Relaxed structures from a DFT study of an α-In2Se3-type monolayer of In2Se3

They can include metastable forms, forms that only their symmetry keeps from distorting, and reference structures, such as a clean host or a free molecule. Many lattices were held, and may come from another functional.

A free-standing sheet (2 In and 3 Se atoms), relaxed in r2SCAN+rVV10:
5
Lattice="3.491 -2.0155 0 3.491 2.0155 0 0 0 21" pbc="T T F"
Se 5.746 0 7.292
In 1.066 0 8.572
Se 2.852 0 10.525
In 5.668 0 12.405
Se 0.96 0 13.706

A free-standing sheet (2 In and 3 Se atoms), relaxed in r2SCAN+rVV10:
5
Lattice="3.491 -2.0155 0 3.491 2.0155 0 0 0 21" pbc="T T F"
Se 2.793 0 7.126
In 5.12 0 8.368
Se 5.12 0 10.877
In 2.793 0 12.562
Se 0.465 0 13.873

A free-standing sheet (2 In and 3 Se atoms), relaxed in r2SCAN+rVV10 with the lattice free:
5
Lattice="3.4233 -1.9764 0 3.4233 1.9764 0 0 0 21" pbc="T T F"
Se 5.477 0 7.3
In 0.913 0 8.633
Se 3.195 0 10.5
In 5.477 0 12.367
Se 0.913 0 13.7

A free-standing sheet (2 In and 3 Se atoms), relaxed in r2SCAN+rVV10 with the lattice free:
5
Lattice="3.5004 -2.0209 0 3.4472 1.9289 0 0 0 21" pbc="T T F"
Se 5.626 -0.142 7.268
In 0.977 -0.148 8.585
Se 2.886 0.163 10.5
In 5.701 -0.05 12.415
Se 1.02 -0.037 13.732

A free-standing sheet (2 In and 3 Se atoms), relaxed in r2SCAN+rVV10 with the lattice free:
5
Lattice="3.4841 -1.9677 0 3.4841 1.9677 0 0 0 21" pbc="T T F"
Se 5.679 0 7.271
In 0.995 0 8.584
Se 2.862 0 10.501
In 5.717 0 12.412
Se 1.005 0 13.731

A free-standing sheet (2 In and 3 Se atoms), relaxed in r2SCAN+rVV10 with the lattice free:
5
Lattice="3.4935 -2.017 0 3.4935 2.017 0 0 0 21" pbc="T T F"
Se 2.795 0 7.128
In 5.124 0 8.368
Se 5.124 0 10.878
In 2.795 0 12.562
Se 0.466 0 13.871

A free-standing sheet (2 In and 3 Se atoms), relaxed in r2SCAN:
5
Lattice="3.51 -2.0265 0 3.51 2.0265 0 0 0 21" pbc="T T F"
Se 5.616 0 7.359
In 0.936 0 8.644
Se 3.276 0 10.5
In 5.616 0 12.356
Se 0.936 0 13.641

A free-standing sheet (2 In and 3 Se atoms), relaxed in r2SCAN:
5
Lattice="3.51 -2.0265 0 3.51 2.0265 0 0 0 21" pbc="T T F"
Se 0.001 0 7.138
In 2.341 0.001 8.37
Se 2.34 -0.001 10.884
In 4.68 0 12.571
Se 7.019 0 13.874

A free-standing sheet (2 In and 3 Se atoms), relaxed in r2SCAN:
5
Lattice="3.51 -2.0265 0 3.51 2.0265 0 0 0 21" pbc="T T F"
Se 5.868 0 7.271
In 1.156 0 8.534
Se 2.817 0 10.555
In 5.638 0 12.423
Se 0.901 0 13.717

A free-standing sheet (2 In and 3 Se atoms), relaxed in r2SCAN:
5
Lattice="3.51 -2.0265 0 3.51 2.0265 0 0 0 21" pbc="T T F"
Se 2.808 0 7.133
In 5.148 0 8.364
Se 5.148 0 10.878
In 2.808 0 12.565
Se 0.468 0 13.867

A free-standing sheet (2 In and 3 Se atoms), relaxed in r2SCAN with the lattice free:
5
Lattice="3.4392 -1.9856 0 3.4392 1.9856 0 0 0 21" pbc="T T F"
Se 5.503 0 7.303
In 0.917 0 8.628
Se 3.21 0 10.5
In 5.503 0 12.372
Se 0.917 0 13.697

A free-standing sheet (2 In and 3 Se atoms), relaxed in r2SCAN with the lattice free:
5
Lattice="3.5242 -2.0347 0 3.4655 1.9331 0 0 0 21" pbc="T T F"
Se 5.665 -0.153 7.266
In 0.988 -0.159 8.573
Se 2.88 0.173 10.5
In 5.746 -0.057 12.427
Se 1.031 -0.041 13.734

A free-standing sheet (2 In and 3 Se atoms), relaxed in r2SCAN with the lattice free:
5
Lattice="3.5059 -1.9788 0 3.5059 1.9788 0 0 0 21" pbc="T T F"
Se 5.761 0 7.263
In 1.044 0 8.561
Se 2.844 0 10.515
In 5.728 0 12.425
Se 0.982 0 13.736

A free-standing sheet (2 In and 3 Se atoms), relaxed in r2SCAN with the lattice free:
5
Lattice="3.5125 -2.028 0 3.5125 2.028 0 0 0 21" pbc="T T F"
Se 2.81 0 7.135
In 5.152 0 8.364
Se 5.152 0 10.878
In 2.81 0 12.564
Se 0.468 0 13.865

A free-standing sheet (2 In and 3 Se atoms), relaxed in r2SCAN:
5
Lattice="3.51 -2.0265 0 3.51 2.0265 0 0 0 21" pbc="T T F"
Se 5.729 -0.007 7.294
In 1.033 -0.06 8.576
Se 2.903 0.215 10.5
In 5.717 -0.054 12.424
Se 0.998 -0.094 13.706

A free-standing sheet (2 In and 3 Se atoms), relaxed in r2SCAN while held at one point of the path of reversal:
5
Lattice="3.51 -2.0265 0 3.51 2.0265 0 0 0 21" pbc="T T F"
Se 5.729 -0.006 7.299
In 1.033 -0.06 8.581
Se 2.903 0.217 10.504
In 5.716 -0.055 12.429
Se 0.998 -0.095 13.711

A free-standing sheet (2 In and 3 Se atoms), relaxed in PBEsol:
5
Lattice="3.4846 -2.0118 0 3.4846 2.0118 0 0 0 21" pbc="T T F"
Se 5.699 0 7.314
In 1.027 0 8.601
Se 2.871 0 10.514
In 5.68 0 12.383
Se 0.984 0 13.688

A free-standing sheet (2 In and 3 Se atoms), relaxed in PBEsol:
5
Lattice="3.4846 -2.0118 0 3.4846 2.0118 0 0 0 21" pbc="T T F"
Se 2.788 0 7.13
In 5.111 0 8.38
Se 5.111 0 10.896
In 2.788 0 12.553
Se 0.465 0 13.869

A free-standing sheet (2 In and 3 Se atoms), relaxed in PBEsol with the lattice free:
5
Lattice="3.413 -1.9705 0 3.413 1.9705 0 0 0 21" pbc="T T F"
Se 5.461 0 7.307
In 0.91 0 8.648
Se 3.185 0 10.5
In 5.461 0 12.352
Se 0.91 0 13.693

A free-standing sheet (2 In and 3 Se atoms), relaxed in PBEsol with the lattice free:
5
Lattice="3.4892 -2.0145 0 3.4363 1.9228 0 0 0 21" pbc="T T F"
Se 5.606 -0.141 7.277
In 0.971 -0.144 8.601
Se 2.889 0.155 10.5
In 5.679 -0.049 12.399
Se 1.015 -0.035 13.723

A free-standing sheet (2 In and 3 Se atoms), relaxed in PBEsol with the lattice free:
5
Lattice="3.4747 -1.9599 0 3.4747 1.9599 0 0 0 21" pbc="T T F"
Se 5.645 0 7.282
In 0.972 0 8.604
Se 2.87 0 10.495
In 5.713 0 12.396
Se 1.015 0 13.723

A free-standing sheet (2 In and 3 Se atoms), relaxed in PBEsol with the lattice free:
5
Lattice="3.4879 -2.0138 0 3.4879 2.0138 0 0 0 21" pbc="T T F"
Se 2.79 0 7.133
In 5.116 0 8.38
Se 5.116 0 10.896
In 2.79 0 12.552
Se 0.465 0 13.866

A free-standing sheet (2 In and 3 Se atoms), relaxed in LDA:
5
Lattice="3.4505 -1.9921 0 3.4505 1.9921 0 0 0 21" pbc="T T F"
Se 5.623 0 7.343
In 0.999 0 8.627
Se 2.864 0 10.508
In 5.632 0 12.362
Se 0.985 0 13.661

A free-standing sheet (2 In and 3 Se atoms), relaxed in LDA:
5
Lattice="3.4505 -1.9921 0 3.4505 1.9921 0 0 0 21" pbc="T T F"
Se 2.76 0 7.151
In 5.061 0 8.394
Se 5.061 0 10.892
In 2.76 0 12.537
Se 0.46 0 13.848

A free-standing sheet (2 In and 3 Se atoms), relaxed in LDA with the lattice free:
5
Lattice="3.3835 -1.9534 0 3.3835 1.9534 0 0 0 21" pbc="T T F"
Se 5.414 0 7.331
In 0.902 0 8.665
Se 3.158 0 10.5
In 5.414 0 12.335
Se 0.902 0 13.669

A free-standing sheet (2 In and 3 Se atoms), relaxed in LDA with the lattice free:
5
Lattice="3.4535 -1.9939 0 3.4046 1.9093 0 0 0 21" pbc="T T F"
Se 5.55 -0.131 7.303
In 0.961 -0.134 8.621
Se 2.876 0.148 10.5
In 5.616 -0.046 12.379
Se 1.001 -0.034 13.697

A free-standing sheet (2 In and 3 Se atoms), relaxed in LDA with the lattice free:
5
Lattice="3.4412 -1.9425 0 3.4412 1.9425 0 0 0 21" pbc="T T F"
Se 5.579 0 7.308
In 0.954 0 8.626
Se 2.859 0 10.492
In 5.658 0 12.377
Se 1.009 0 13.697

A free-standing sheet (2 In and 3 Se atoms), relaxed in LDA with the lattice free:
5
Lattice="3.4544 -1.9944 0 3.4544 1.9944 0 0 0 21" pbc="T T F"
Se 2.764 0 7.154
In 5.066 0 8.394
Se 5.066 0 10.893
In 2.764 0 12.536
Se 0.461 0 13.845

A free-standing sheet (6 In and 9 Se atoms), loosely relaxed in r2SCAN+rVV10:
15
Lattice="10.473 -6.0466 0 3.491 2.0155 0 0 0 21" pbc="T T F"
Se 12.594 -4.093 7.273
Se 8.905 -2.139 7.339
Se 5.545 -0.12 7.278
In 7.809 -4.204 8.527
In 0.946 -0.129 8.552
In 4.344 -2.104 8.664
Se 10.259 -3.568 10.543
Se 6.339 -1.774 10.517
Se 2.806 0.126 10.468
In 12.299 -4.134 12.37
In 5.627 0.041 12.397
In 9.277 -1.868 12.47
Se 0.699 -0.111 13.634
Se 8.093 -3.929 13.719
Se 4.416 -1.983 13.715

A free-standing sheet (4 In and 6 Se atoms), loosely relaxed in r2SCAN+rVV10:
10
Lattice="6.982 -4.0311 0 3.491 2.0155 0 0 0 21" pbc="T T F"
Se 9.031 -1.771 7.289
Se 5.24 0.049 7.347
In 4.053 -2.018 8.629
In 0.929 0.243 8.557
Se 6.935 -2.114 10.47
Se 3.092 -0.295 10.508
In 5.289 0.201 12.369
In 8.685 -1.864 12.472
Se 4.159 -1.819 13.706
Se 0.537 0.086 13.705
